Relaxed point defects in GeSi7 (I-42m)

Each is one defect in a periodic cell, named by the atoms that it adds and removes. Nearby atoms may have rearranged, and its site needn't be the most stable one. Unless it was free, the lattice is the bulk crystal's, which may come from another functional.

One Ge vacancy (Ge5Si42, charge +2), loosely relaxed in r2SCAN:
47
Lattice="2.7345 -8.2034 -5.4685 2.7345 8.2034 -5.4685 8.2034 -2.7345 5.4685" pbc="T T T"
Si 5.511 -2.703 -8.224
Si 8.179 -0.045 -8.213
Si 5.413 2.726 -8.213
Si 4.111 -4.081 -6.879
Si 6.807 -1.346 -6.823
Si 4.112 1.345 -6.832
Si 5.444 -5.48 -5.524
Ge 8.185 -2.763 -5.468
Si 5.455 0.004 -5.454
Ge 2.735 2.74 -5.466
Ge 8.195 2.724 -5.451
Si 10.91 -0.003 -5.433
Si 5.489 5.454 -5.398
Si 4.099 -6.812 -4.104
Si 6.792 -4.142 -4.073
Si 12.298 -4.096 -4.091
Si 4.113 -1.362 -4.082
Si 9.551 -1.356 -4.082
Si 6.812 1.34 -4.081
Si 4.128 4.097 -4.071
Si 10.947 -2.697 -2.752
Si 8.212 -5.47 -2.743
Si 5.463 -2.732 -2.731
Si 2.739 0.02 -2.717
Si 8.188 -0.006 -2.73
Si 5.477 2.72 -2.727
Si 10.927 2.742 -2.719
Si 8.241 5.435 -2.697
Si 9.538 -9.517 -1.363
Si 6.839 -6.848 -1.431
Si 4.083 -4.097 -1.421
Si 9.561 -4.081 -1.402
Si 1.476 -1.461 -1.412
Si 6.856 -1.392 -1.379
Si 4.099 1.384 -1.377
Si 9.555 1.365 -1.393
Si 6.843 4.072 -1.38
Ge 10.937 -5.454 -0.011
Si 8.218 -2.729 -0.014
Ge 5.492 0.007 0.002
Si 8.243 2.747 -0.034
Si 9.551 -6.84 1.362
Si 6.875 -4.081 1.365
Si 4.128 -1.374 1.404
Si 9.561 -1.391 1.375
Si 6.873 1.396 1.398
Si 8.234 -0.019 2.752

One Ge vacancy (Ge5Si42, charge -2), loosely relaxed in r2SCAN:
47
Lattice="2.7345 -8.2034 -5.4685 2.7345 8.2034 -5.4685 8.2034 -2.7345 5.4685" pbc="T T T"
Si 5.468 -2.766 -8.221
Si 4.162 1.319 -6.906
Si 4.123 -4.137 -6.841
Si 6.8 -1.369 -6.844
Si 5.479 -5.496 -5.463
Ge 8.223 -2.761 -5.494
Ge 2.772 2.726 -5.521
Si 5.261 5.662 -5.464
Ge 2.729 -2.745 -5.442
Si 5.421 -0.034 -5.433
Si 4.088 -7.029 -4.31
Si 12.55 -4.121 -4.332
Si 6.802 -4.118 -4.085
Si 9.656 -1.395 -4.122
Si 6.843 1.312 -4.11
Si 4.158 4.105 -4.096
Si 4.002 -1.311 -3.979
Si 11.089 -2.801 -2.873
Si 2.78 -5.544 -2.842
Si 8.243 -0.043 -2.765
Si 5.507 2.7 -2.753
Si 5.456 -8.201 -2.747
Si 8.21 -5.468 -2.742
Si 5.433 -2.722 -2.729
Si 2.516 -0.014 -2.533
Si 6.901 -6.905 -1.397
Si 9.632 -4.082 -1.448
Si 3.978 -4.033 -1.403
Si 6.869 -1.402 -1.39
Si 4.077 1.383 -1.414
Si 9.565 1.382 -1.429
Si 6.902 4.048 -1.405
Si 0.693 -0.694 -0.679
Si 8.337 -8.289 -0.011
Ge 5.465 -5.463 -0.026
Si 8.254 -2.744 -0.038
Ge 5.462 -0.005 -0.006
Si 8.246 2.706 0.002
Si 6.897 -4.116 1.355
Si 4.071 -1.413 1.395
Si 9.593 -1.38 1.361
Si 6.858 1.384 1.377
Si 9.525 -6.813 1.462
Si 5.522 -2.745 2.706
Si 8.21 -0.022 2.719
Si 8.245 -5.292 2.914
Si 7.078 -1.588 4.078

One Ge vacancy (Ge5Si42, charge -4), loosely relaxed in r2SCAN:
47
Lattice="2.7345 -8.2034 -5.4685 2.7345 8.2034 -5.4685 8.2034 -2.7345 5.4685" pbc="T T T"
Si 5.412 -2.68 -8.275
Si 4.148 -4.139 -6.872
Si 6.827 -1.364 -6.891
Si 4.121 1.351 -6.884
Ge 8.212 -2.734 -5.468
Si 5.473 -0.012 -5.495
Ge 2.739 2.724 -5.455
Si 5.384 -5.556 -5.419
Si 3.825 -7.133 -4.397
Si 12.563 -3.851 -4.35
Si 6.792 -4.155 -4.111
Si 4.101 -1.329 -4.075
Si 9.626 -1.333 -4.084
Si 6.813 1.351 -4.089
Si 4.133 4.147 -4.079
Si 5.393 -8.158 -2.829
Si 2.786 -5.556 -2.839
Si 11.007 -2.786 -2.814
Si 8.198 -5.483 -2.736
Si 5.46 -2.749 -2.742
Si 2.671 -0.067 -2.654
Si 8.217 0.005 -2.73
Si 5.469 2.741 -2.718
Si 6.839 -6.9 -1.397
Si 4.049 -4.116 -1.401
Si 9.571 -4.067 -1.405
Si 6.854 -1.389 -1.372
Si 4.056 1.385 -1.375
Si 9.563 1.425 -1.368
Si 6.905 4.095 -1.384
Si 9.75 -9.725 -1.126
Si 1.204 -1.182 -1.089
Si 8.246 -8.228 -0.052
Si 2.707 -2.712 -0.058
Ge 5.493 -5.458 -0.006
Ge 10.94 -5.492 -0.008
Si 8.212 -2.743 0.013
Ge 5.454 0.002 0.025
Si 8.283 2.815 0.058
Si 9.528 -6.86 1.412
Si 6.864 -4.073 1.441
Si 4.063 -1.419 1.406
Si 9.543 -1.388 1.435
Si 6.9 1.401 1.378
Si 8.285 -5.398 2.816
Si 5.537 -2.644 2.799
Si 8.139 -0.044 2.807

One Ge vacancy (Ge5Si42, charge +1, atomic moments summing to 0.4 μB), relaxed in r2SCAN:
47
Lattice="2.7345 -8.2034 -5.4685 2.7345 8.2034 -5.4685 8.2034 -2.7345 5.4685" pbc="T T T"
Si 5.475 -2.673 -8.28
Si 4.131 -4.072 -6.892
Si 6.802 -1.338 -6.866
Si 4.12 1.342 -6.869
Si 5.478 -5.433 -5.498
Ge 2.74 -2.721 -5.476
Ge 8.205 -2.73 -5.491
Si 5.453 0.002 -5.473
Ge 8.204 2.73 -5.455
Si 10.957 -0.011 -5.428
Si 5.465 5.467 -5.394
Si 12.324 -4.057 -4.25
Si 4.116 -6.781 -4.15
Si 6.822 -4.109 -4.094
Si 4.111 -1.35 -4.073
Si 9.572 -1.344 -4.092
Si 6.81 1.339 -4.09
Si 4.113 4.093 -4.077
Si 10.971 -2.724 -2.801
Si 5.446 -8.192 -2.748
Si 2.727 -5.47 -2.745
Si 8.213 -5.466 -2.742
Si 5.466 -2.733 -2.731
Si 2.711 0.009 -2.691
Si 8.183 -0.017 -2.736
Si 5.458 2.707 -2.732
Si 10.922 2.739 -2.702
Si 8.233 5.441 -2.679
Si 6.867 -6.857 -1.407
Si 4.074 -4.079 -1.399
Si 9.578 -4.075 -1.413
Si 1.4 -1.432 -1.356
Si 6.848 -1.392 -1.368
Si 4.084 1.381 -1.358
Si 9.533 1.358 -1.388
Si 6.836 4.05 -1.385
Si 9.592 -9.626 -1.277
Si 8.214 -2.74 -0.012
Ge 5.469 -0.012 0.025
Ge 10.932 -0.012 -0.008
Si 8.205 2.711 -0.007
Si 9.568 -6.837 1.39
Si 6.869 -4.082 1.385
Si 4.099 -1.378 1.429
Si 9.548 -1.397 1.388
Si 6.861 1.357 1.419
Si 8.222 -0.05 2.799

One Ge vacancy (Ge5Si42, charge -1, atomic moments summing to 0.4 μB), loosely relaxed in r2SCAN:
47
Lattice="2.7345 -8.2034 -5.4685 2.7345 8.2034 -5.4685 8.2034 -2.7345 5.4685" pbc="T T T"
Si 5.477 -2.754 -8.235
Si 4.16 1.311 -6.909
Si 4.128 -4.122 -6.842
Si 6.798 -1.362 -6.848
Si 5.489 -5.475 -5.462
Ge 8.222 -2.759 -5.502
Ge 2.767 2.704 -5.514
Ge 2.729 -2.74 -5.44
Si 5.417 -0.035 -5.434
Si 4.099 -7.021 -4.328
Si 12.521 -4.136 -4.347
Si 6.814 -4.111 -4.086
Si 9.641 -1.395 -4.124
Si 6.838 1.306 -4.112
Si 4.142 4.11 -4.117
Si 4.008 -1.321 -3.971
Si 2.775 -5.554 -2.85
Si 11.083 -2.795 -2.881
Si 5.456 -8.198 -2.752
Si 8.233 -0.052 -2.764
Si 5.507 2.706 -2.77
Si 8.215 -5.465 -2.741
Si 5.447 -2.726 -2.727
Si 2.552 0.001 -2.514
Si 10.977 2.892 -2.535
Si 9.76 -9.748 -1.375
Si 6.896 -6.893 -1.406
Si 4.001 -4.06 -1.425
Si 9.635 -4.084 -1.448
Si 6.871 -1.407 -1.381
Si 4.087 1.406 -1.4
Si 9.555 1.359 -1.428
Si 6.889 4.048 -1.412
Si 0.685 -0.678 -0.669
Si 8.309 -8.265 0.006
Ge 5.467 -5.473 -0.013
Si 8.258 -2.754 -0.029
Si 2.575 -2.578 -0.018
Ge 5.477 0 -0.004
Si 8.239 2.69 -0.016
Si 6.902 -4.123 1.365
Si 4.076 -1.396 1.382
Si 9.579 -1.393 1.382
Si 6.86 1.384 1.385
Si 9.528 -6.809 1.464
Si 5.521 -2.759 2.712
Si 8.22 -0.021 2.737

One Ge vacancy (Ge5Si42, charge -3, atomic moments summing to 0.4 μB), relaxed in r2SCAN:
47
Lattice="2.7345 -8.2034 -5.4685 2.7345 8.2034 -5.4685 8.2034 -2.7345 5.4685" pbc="T T T"
Si 5.41 -2.701 -8.238
Si 6.823 -1.358 -6.875
Si 4.133 1.343 -6.888
Si 4.15 -4.142 -6.849
Ge 2.738 -2.753 -5.466
Ge 8.217 -2.732 -5.464
Si 5.469 -0.01 -5.481
Ge 2.744 2.727 -5.485
Si 5.409 -5.532 -5.399
Si 3.936 -7.012 -4.263
Si 12.496 -3.953 -4.266
Si 6.804 -4.147 -4.098
Si 9.643 -1.353 -4.088
Si 4.108 -1.337 -4.067
Si 6.819 1.348 -4.086
Si 4.111 4.145 -4.08
Si 5.421 -8.152 -2.779
Si 2.799 -5.52 -2.79
Si 11.007 -2.801 -2.798
Si 8.204 -5.486 -2.728
Si 5.46 -2.748 -2.729
Si 2.674 -0.038 -2.687
Si 8.23 -0.001 -2.737
Si 5.466 2.743 -2.724
Si 6.877 -6.917 -1.375
Si 4.018 -4.065 -1.375
Si 9.575 -4.073 -1.4
Si 6.857 -1.386 -1.379
Si 4.048 1.394 -1.372
Si 9.55 1.424 -1.37
Si 6.894 4.08 -1.372
Si 9.762 -9.747 -1.277
Si 1.15 -1.171 -1.237
Si 8.311 -8.274 -0.026
Ge 5.476 -5.46 -0.016
Si 8.205 -2.748 -0.002
Si 2.641 -2.646 -0.026
Ge 5.45 0 0.013
Si 8.258 2.788 0.07
Si 9.557 -6.867 1.418
Si 6.847 -4.085 1.401
Si 4.048 -1.39 1.403
Si 9.552 -1.383 1.391
Si 6.881 1.391 1.375
Si 8.241 -5.426 2.766
Si 5.502 -2.687 2.761
Si 8.179 -0.031 2.768

One Si vacancy (Ge6Si41, charge +2), loosely relaxed in r2SCAN:
47
Lattice="2.7345 -8.2034 -5.4685 2.7345 8.2034 -5.4685 8.2034 -2.7345 5.4685" pbc="T T T"
Si 5.48 -2.772 -8.19
Si 8.251 -0.112 -8.182
Si 5.319 2.836 -8.137
Si 4.073 -4.158 -6.859
Si 6.781 -1.359 -6.856
Si 4.1 1.313 -6.863
Si 5.363 -5.589 -5.487
Ge 8.177 -2.79 -5.477
Si 5.462 -0.002 -5.468
Si 10.897 -0.023 -5.495
Ge 8.188 2.729 -5.459
Ge 2.738 2.758 -5.475
Si 5.477 5.461 -5.448
Ge 2.956 -8.023 -5.346
Si 6.722 -4.198 -4.078
Si 12.37 -4.057 -4.06
Si 4.115 -1.371 -4.114
Si 9.56 -1.366 -4.1
Si 6.807 1.337 -4.081
Si 4.134 4.105 -4.081
Si 8.207 -5.476 -2.761
Si 10.926 -2.74 -2.757
Si 2.749 -0.013 -2.772
Si 5.46 -2.731 -2.746
Si 8.205 -0.001 -2.745
Si 5.465 2.725 -2.721
Si 10.939 2.776 -2.686
Si 8.256 5.455 -2.674
Si 9.608 -9.51 -1.358
Si 6.821 -6.833 -1.431
Si 4.09 -4.09 -1.403
Si 9.536 -4.08 -1.415
Si 1.449 -1.352 -1.353
Si 6.866 -1.393 -1.406
Si 4.069 1.341 -1.388
Si 9.559 1.39 -1.397
Si 6.86 4.075 -1.386
Ge 10.924 -5.46 -0.04
Si 8.209 -2.732 -0.027
Ge 5.512 0.01 -0.025
Si 8.263 2.78 -0.012
Si 9.511 -6.827 1.316
Si 6.872 -4.073 1.356
Si 4.145 -1.4 1.352
Si 9.563 -1.4 1.355
Si 6.885 1.422 1.356
Si 8.206 -0.003 2.685

One Si vacancy (Ge6Si41, charge -2, atomic moments summing to 0.9 μB), loosely relaxed in r2SCAN:
47
Lattice="2.7345 -8.2034 -5.4685 2.7345 8.2034 -5.4685 8.2034 -2.7345 5.4685" pbc="T T T"
Si 5.451 -2.765 -8.225
Si 4.193 1.362 -6.953
Si 6.84 -1.34 -6.933
Si 4.168 -4.193 -6.81
Ge 2.753 -2.748 -5.507
Ge 8.211 -2.737 -5.507
Si 5.478 -0.017 -5.529
Ge 2.769 2.701 -5.515
Si 5.317 -5.611 -5.254
Ge 2.967 -8.044 -5.244
Si 12.325 -4.125 -4.169
Si 6.805 -4.148 -4.134
Si 4.133 -1.348 -4.107
Si 9.627 -1.35 -4.133
Si 6.813 1.332 -4.117
Si 4.133 4.104 -4.107
Si 5.415 -8.138 -2.875
Si 2.889 -5.539 -2.912
Si 8.212 -5.474 -2.757
Si 10.977 -2.757 -2.792
Si 5.489 -2.747 -2.758
Si 8.22 -0.016 -2.776
Si 2.736 -0.029 -2.718
Si 5.448 2.699 -2.73
Si 6.848 -6.898 -1.443
Si 4.07 -4.112 -1.438
Si 9.576 -4.08 -1.418
Si 1.335 -1.372 -1.356
Si 6.87 -1.389 -1.405
Si 9.566 1.37 -1.409
Si 6.864 4.062 -1.407
Si 9.618 -9.646 -1.346
Si 4.017 1.398 -1.318
Si 8.244 -8.225 -0.064
Si 2.728 -2.754 -0.055
Ge 5.481 -5.483 -0.048
Si 8.222 -2.744 -0.026
Ge 5.459 -0.025 -0.019
Si 8.208 2.706 -0.014
Si 9.59 -6.887 1.351
Si 6.871 -4.104 1.353
Si 4.064 -1.409 1.358
Si 9.572 -1.403 1.379
Si 6.864 1.352 1.374
Si 8.236 -5.49 2.711
Si 5.487 -2.746 2.719
Si 8.211 -0.031 2.751

One Si vacancy (Ge6Si41, charge -4), loosely relaxed in r2SCAN:
47
Lattice="2.7345 -8.2034 -5.4685 2.7345 8.2034 -5.4685 8.2034 -2.7345 5.4685" pbc="T T T"
Si 5.449 -2.724 -8.199
Si 6.875 -1.305 -6.93
Si 4.166 1.405 -6.927
Si 4.181 -4.177 -6.805
Ge 8.161 -2.749 -5.474
Si 5.475 0.001 -5.532
Ge 2.746 2.717 -5.482
Si 5.236 -5.71 -5.285
Ge 3.104 -7.828 -5.109
Si 6.734 -4.216 -4.162
Si 12.378 -4.035 -4.148
Si 9.599 -1.355 -4.105
Si 4.122 -1.341 -4.116
Si 6.808 1.348 -4.109
Si 4.122 4.136 -4.085
Si 5.328 -8.08 -2.965
Si 2.862 -5.635 -2.972
Si 8.164 -5.49 -2.751
Si 5.453 -2.779 -2.768
Si 10.959 -2.744 -2.753
Si 2.743 -0.014 -2.717
Si 8.203 -0.003 -2.749
Si 5.456 2.719 -2.725
Si 6.803 -6.946 -1.451
Si 4.002 -4.15 -1.464
Si 9.547 -4.093 -1.405
Si 6.841 -1.405 -1.401
Si 9.549 1.404 -1.378
Si 6.866 4.087 -1.385
Si 9.635 -9.595 -1.281
Si 1.35 -1.302 -1.283
Si 4.022 1.433 -1.327
Ge 5.469 -5.479 -0.062
Si 8.208 -8.188 -0.02
Ge 10.928 -5.502 -0.015
Si 2.755 -2.743 -0.03
Si 8.203 -2.743 -0.006
Ge 5.441 -0.02 -0.009
Si 8.227 2.769 0.027
Si 9.56 -6.88 1.437
Si 6.848 -4.096 1.385
Si 4.06 -1.391 1.431
Si 9.548 -1.387 1.399
Si 6.859 1.38 1.375
Si 8.239 -5.435 2.757
Si 5.506 -2.705 2.753
Si 8.196 0.002 2.76

One Si vacancy (Ge6Si41, charge +1, atomic moments summing to 0.4 μB), loosely relaxed in r2SCAN:
47
Lattice="2.7345 -8.2034 -5.4685 2.7345 8.2034 -5.4685 8.2034 -2.7345 5.4685" pbc="T T T"
Si 5.482 -2.746 -8.193
Si 8.258 -0.062 -8.116
Si 5.415 2.782 -8.128
Si 4.079 -4.165 -6.878
Si 6.803 -1.366 -6.834
Si 4.112 1.328 -6.845
Ge 3.026 -7.918 -5.451
Si 5.211 -5.727 -5.474
Si 5.466 -0.01 -5.46
Si 10.915 -0.036 -5.461
Ge 2.744 2.762 -5.468
Ge 8.141 -2.829 -5.449
Ge 8.2 2.74 -5.441
Si 6.653 -4.28 -4.1
Si 12.431 -3.99 -4.093
Si 4.116 -1.388 -4.126
Si 9.553 -1.388 -4.088
Si 6.806 1.339 -4.07
Si 4.136 4.126 -4.079
Si 8.19 -5.485 -2.765
Si 5.454 -2.76 -2.752
Si 10.95 -2.736 -2.751
Si 2.751 -0.023 -2.795
Si 8.205 -0.003 -2.737
Si 5.455 2.732 -2.715
Si 8.231 5.478 -2.696
Si 9.583 -9.5 -1.395
Si 6.861 -6.837 -1.369
Si 4.09 -4.075 -1.364
Si 9.541 -4.089 -1.427
Si 1.442 -1.357 -1.384
Si 6.857 -1.404 -1.413
Si 4.042 1.349 -1.401
Si 9.562 1.396 -1.392
Si 6.857 4.086 -1.386
Ge 10.916 -5.488 -0.044
Si 2.741 -2.715 0.023
Si 8.209 -2.737 -0.033
Ge 5.498 0.02 -0.042
Si 8.286 2.819 -0.013
Si 9.557 -1.396 1.35
Si 6.886 1.445 1.327
Si 9.549 -6.864 1.357
Si 6.875 -4.069 1.372
Si 4.118 -1.353 1.365
Si 8.188 0.014 2.661
Si 8.217 -5.444 2.767

One Si vacancy (Ge6Si41, charge -3, atomic moments summing to 0.4 μB), loosely relaxed in r2SCAN:
47
Lattice="2.7345 -8.2034 -5.4685 2.7345 8.2034 -5.4685 8.2034 -2.7345 5.4685" pbc="T T T"
Si 5.438 -2.714 -8.22
Si 6.844 -1.338 -6.887
Si 4.146 1.373 -6.884
Si 4.186 -4.169 -6.839
Ge 8.191 -2.745 -5.456
Si 5.467 -0.014 -5.498
Ge 2.74 2.726 -5.47
Si 5.285 -5.66 -5.349
Ge 3.038 -7.908 -5.199
Si 6.75 -4.196 -4.167
Si 12.347 -4.05 -4.167
Si 4.115 -1.355 -4.099
Si 9.618 -1.346 -4.099
Si 6.82 1.346 -4.108
Si 4.125 4.141 -4.086
Si 5.317 -8.08 -2.83
Si 2.873 -5.632 -2.838
Si 8.171 -5.484 -2.76
Si 5.46 -2.779 -2.762
Si 10.962 -2.755 -2.751
Si 2.737 -0.013 -2.723
Si 8.207 -0.007 -2.748
Si 5.468 2.724 -2.741
Si 6.829 -6.908 -1.418
Si 4.036 -4.122 -1.415
Si 9.547 -4.099 -1.405
Si 6.837 -1.4 -1.397
Si 4.035 1.439 -1.363
Si 9.556 1.396 -1.385
Si 6.86 4.096 -1.392
Si 9.616 -9.596 -1.324
Si 1.342 -1.327 -1.328
Si 8.233 -8.202 -0.023
Ge 5.483 -5.467 -0.033
Ge 10.948 -5.506 -0.029
Si 2.73 -2.726 -0.033
Si 8.205 -2.739 -0.013
Ge 5.427 -0.007 -0.02
Si 8.215 2.757 0.007
Si 9.61 -6.911 1.41
Si 6.857 -4.083 1.385
Si 9.543 -1.388 1.399
Si 4.015 -1.345 1.405
Si 6.848 1.378 1.362
Si 8.246 -5.466 2.737
Si 5.475 -2.691 2.74
Si 8.188 0.008 2.75

One interstitial Ge atom (Ge7Si42, charge -2), loosely relaxed in r2SCAN:
49
Lattice="2.7345 -8.2034 -5.4685 2.7345 8.2034 -5.4685 8.2034 -2.7345 5.4685" pbc="T T T"
Ge 5.462 -0.007 -10.881
Si 5.501 -2.742 -8.145
Si 8.193 0.025 -8.12
Si 6.825 -1.344 -6.78
Si 4.155 1.35 -6.807
Si 4.216 -4.11 -6.705
Si 5.517 -5.5 -5.4
Ge 8.233 -2.756 -5.428
Ge 2.809 -2.689 -5.399
Si 5.481 -0.009 -5.409
Ge 2.751 2.745 -5.443
Ge 8.208 2.754 -5.43
Si 6.888 -4.193 -4.051
Si 9.635 -1.348 -4.051
Si 4.147 4.175 -4.094
Si 4.134 -6.823 -4.033
Si 12.296 -4.138 -4.015
Si 6.824 1.359 -4.044
Si 4.152 -1.28 -3.944
Si 5.53 -2.785 -2.772
Si 2.59 0.087 -2.814
Si 2.757 -5.452 -2.698
Si 8.25 -5.457 -2.654
Si 10.953 -2.738 -2.682
Si 8.246 0.014 -2.74
Si 5.48 2.782 -2.742
Si 8.187 5.426 -2.638
Si 6.938 -1.434 -1.492
Si 3.936 1.536 -1.544
Si 4.122 -4.048 -1.357
Si 1.374 -1.324 -1.377
Si 9.574 1.405 -1.351
Si 9.571 -9.542 -1.346
Si 6.88 -6.84 -1.324
Si 9.595 -4.075 -1.295
Si 6.881 4.018 -1.295
Ge 4.682 -0.625 -1.147
Si 8.239 -8.194 0.032
Si 2.767 -2.651 -0.02
Si 8.188 -2.729 0
Si 8.219 2.703 0.073
Ge 6.228 -0.703 0.929
Si 9.462 -1.339 1.349
Si 9.579 -6.825 1.422
Si 6.85 -4.049 1.423
Si 4.032 -1.412 1.537
Si 6.972 1.433 1.571
Si 8.205 -5.439 2.757
Si 8.31 0.019 2.871

One interstitial Ge atom (Ge7Si42, charge -4), loosely relaxed in r2SCAN:
49
Lattice="2.7345 -8.2034 -5.4685 2.7345 8.2034 -5.4685 8.2034 -2.7345 5.4685" pbc="T T T"
Ge 5.521 -0.059 -10.83
Si 5.463 -2.765 -8.156
Si 8.174 -0.018 -8.156
Si 5.465 2.722 -8.204
Si 4.166 -4.174 -6.811
Si 6.757 -1.334 -6.799
Si 4.108 1.331 -6.83
Si 5.382 5.439 -5.554
Ge 8.187 -2.76 -5.493
Ge 2.753 -2.744 -5.498
Si 5.478 -5.494 -5.398
Si 5.419 -0.007 -5.433
Ge 8.14 2.779 -5.388
Si 9.59 -1.35 -4.119
Si 6.769 1.359 -4.051
Si 4.092 4.126 -4.074
Si 4.153 -6.824 -4.015
Si 6.823 -4.125 -4.049
Si 12.308 -4.142 -4.02
Si 4.092 -1.35 -4.036
Ge 8.263 -8.189 -3
Si 8.205 -5.487 -2.765
Si 8.221 0.004 -2.794
Si 5.465 -2.756 -2.733
Si 10.927 -2.747 -2.749
Si 2.708 0.013 -2.737
Si 5.426 2.757 -2.742
Si 4.067 -4.08 -1.374
Si 9.545 -4.081 -1.388
Si 1.357 -1.366 -1.407
Si 6.933 -1.425 -1.428
Si 4.045 1.437 -1.37
Si 9.577 1.417 -1.449
Si 6.864 4.121 -1.436
Si 9.644 -9.618 -1.293
Si 6.798 -6.799 -1.299
Ge 5.501 -0.014 -0.123
Si 8.319 2.855 -0.142
Si 8.217 -8.201 -0.01
Si 8.202 -2.759 -0.014
Ge 10.905 0.013 -0.015
Si 7.057 1.554 1.311
Si 9.574 -6.854 1.385
Si 6.851 -4.043 1.404
Si 3.926 -1.463 1.38
Si 9.524 -1.393 1.385
Si 8.217 -5.442 2.67
Si 5.485 -2.705 2.708
Si 8.216 -0.002 2.722

One interstitial Ge atom (Ge7Si42, charge +1, atomic moments summing to 0.3 μB), loosely relaxed in r2SCAN:
49
Lattice="2.7345 -8.2034 -5.4685 2.7345 8.2034 -5.4685 8.2034 -2.7345 5.4685" pbc="T T T"
Si 5.469 -2.729 -8.162
Si 4.148 1.358 -6.865
Si 4.115 -4.118 -6.832
Si 6.829 -1.321 -6.85
Ge 2.742 -8.129 -5.464
Si 5.48 -5.45 -5.468
Ge 2.74 -2.709 -5.479
Ge 8.191 -2.726 -5.477
Si 5.468 0.011 -5.495
Ge 2.741 2.687 -5.474
Ge 2.739 5.416 -5.414
Si 4.152 -6.788 -4.062
Si 6.82 -4.103 -4.08
Si 4.143 -1.336 -4.108
Si 9.572 -1.326 -4.102
Si 6.81 1.362 -4.114
Si 12.212 -4.033 -3.99
Si 4.238 4.048 -3.977
Si 8.134 -0.038 -2.797
Si 2.806 0.07 -2.796
Si 5.483 -8.19 -2.731
Si 2.745 -5.449 -2.738
Si 8.202 -5.447 -2.732
Si 5.469 -2.719 -2.745
Si 10.855 -2.642 -2.686
Si 5.56 2.673 -2.656
Si 9.474 1.362 -1.461
Si 9.535 -9.519 -1.387
Si 6.864 -6.837 -1.377
Si 4.098 -4.077 -1.385
Si 9.533 -4.063 -1.361
Si 6.841 -1.39 -1.375
Si 1.465 -1.322 -1.436
Si 4.094 1.397 -1.351
Si 6.868 4.12 -1.353
Si 8.2 -8.186 0
Ge 5.474 -5.454 -0.007
Si 2.793 -2.739 0.012
Si 8.193 -2.713 -0.001
Ge 5.474 -0.001 0.01
Si 8.163 2.759 0.021
Si 9.576 -6.855 1.367
Si 6.84 -4.045 1.374
Si 4.101 -1.372 1.411
Si 9.533 -1.372 1.396
Si 6.845 1.395 1.404
Si 8.219 -5.448 2.677
Si 5.473 -2.726 2.746
Si 8.205 0.021 2.739

One interstitial Ge atom (Ge7Si42, charge -1, atomic moments summing to 0.3 μB), loosely relaxed in r2SCAN:
49
Lattice="2.7345 -8.2034 -5.4685 2.7345 8.2034 -5.4685 8.2034 -2.7345 5.4685" pbc="T T T"
Ge 5.485 0.006 -10.891
Si 5.498 -2.733 -8.151
Si 5.483 2.747 -8.17
Si 8.215 0.035 -8.15
Si 6.842 -1.341 -6.804
Si 4.141 1.351 -6.815
Si 4.22 -4.103 -6.719
Si 5.522 -5.471 -5.392
Ge 2.783 -2.725 -5.421
Ge 8.233 -2.74 -5.433
Si 5.48 -0.006 -5.438
Si 10.961 0.009 -5.425
Ge 2.74 2.731 -5.438
Ge 8.211 2.749 -5.435
Si 6.82 1.357 -4.056
Si 4.121 4.136 -4.07
Si 4.142 -6.805 -4.042
Si 6.869 -4.14 -4.041
Si 12.313 -4.124 -4.037
Si 4.124 -1.305 -4.017
Si 9.614 -1.342 -4.045
Si 2.636 0.078 -2.805
Si 8.233 -5.445 -2.669
Si 5.487 -2.743 -2.737
Si 10.959 -2.735 -2.701
Si 8.224 0.021 -2.719
Si 5.49 2.77 -2.727
Si 10.939 2.755 -2.709
Si 8.218 5.46 -2.668
Si 3.963 1.52 -1.494
Si 6.935 -1.445 -1.434
Si 1.383 -1.338 -1.379
Si 9.579 -9.531 -1.331
Si 6.883 -6.839 -1.33
Si 4.101 -4.063 -1.349
Si 9.608 -4.088 -1.324
Si 9.573 1.4 -1.347
Si 6.885 4.056 -1.316
Ge 4.581 -0.677 -0.971
Si 8.224 -2.759 0.001
Si 2.721 -2.707 -0.001
Si 8.233 2.73 0.049
Ge 6.348 -0.72 0.941
Si 9.569 -6.835 1.427
Si 6.862 -4.064 1.414
Si 9.471 -1.347 1.364
Si 4.028 -1.415 1.482
Si 6.975 1.469 1.547
Si 8.303 0.045 2.866

One interstitial Si atom (Ge6Si43, charge -2), loosely relaxed in r2SCAN:
49
Lattice="2.7345 -8.2034 -5.4685 2.7345 8.2034 -5.4685 8.2034 -2.7345 5.4685" pbc="T T T"
Ge 6.19 -0.681 -10.078
Si 5.432 -2.744 -8.162
Si 6.817 -1.319 -6.855
Si 4.132 -4.157 -6.812
Si 4.126 1.375 -6.834
Ge 2.745 -2.743 -5.465
Si 5.486 0.027 -5.471
Si 5.469 -5.479 -5.443
Ge 8.172 -2.725 -5.448
Si 10.983 -0.036 -5.445
Si 6.804 -4.124 -4.051
Si 4.146 -1.335 -4.089
Si 9.58 -1.333 -4.073
Si 6.826 1.397 -4.082
Si 4.097 4.179 -4.09
Si 4.217 -6.755 -3.951
Si 12.208 -4.117 -3.995
Si 2.756 0.034 -2.783
Si 5.447 2.783 -2.753
Si 8.218 -5.464 -2.716
Si 2.769 -5.445 -2.691
Si 5.467 -2.722 -2.716
Si 10.901 -2.694 -2.693
Si 8.201 0.031 -2.734
Si 5.554 -8.166 -2.644
Si 9.447 -9.457 -1.537
Si 1.428 -1.398 -1.531
Si 6.869 -1.37 -1.369
Si 4.088 1.416 -1.39
Si 9.571 1.432 -1.395
Si 6.815 4.162 -1.413
Si 6.939 -6.839 -1.277
Si 4.113 -4.061 -1.327
Si 9.54 -4.066 -1.348
Si 10.147 4.811 -1.224
Si 8.225 2.841 -0.07
Ge 5.54 -5.408 0.044
Si 2.702 -2.703 -0.041
Si 8.197 -2.732 0.029
Ge 5.47 0.029 -0.004
Ge 10.929 0.036 -0.002
Si 3.987 -1.328 1.323
Si 6.873 1.456 1.343
Si 9.605 -6.919 1.381
Si 9.543 -1.354 1.38
Si 6.882 -3.994 1.52
Si 5.318 -2.637 2.643
Si 8.249 -5.514 2.668
Si 8.196 0.052 2.7
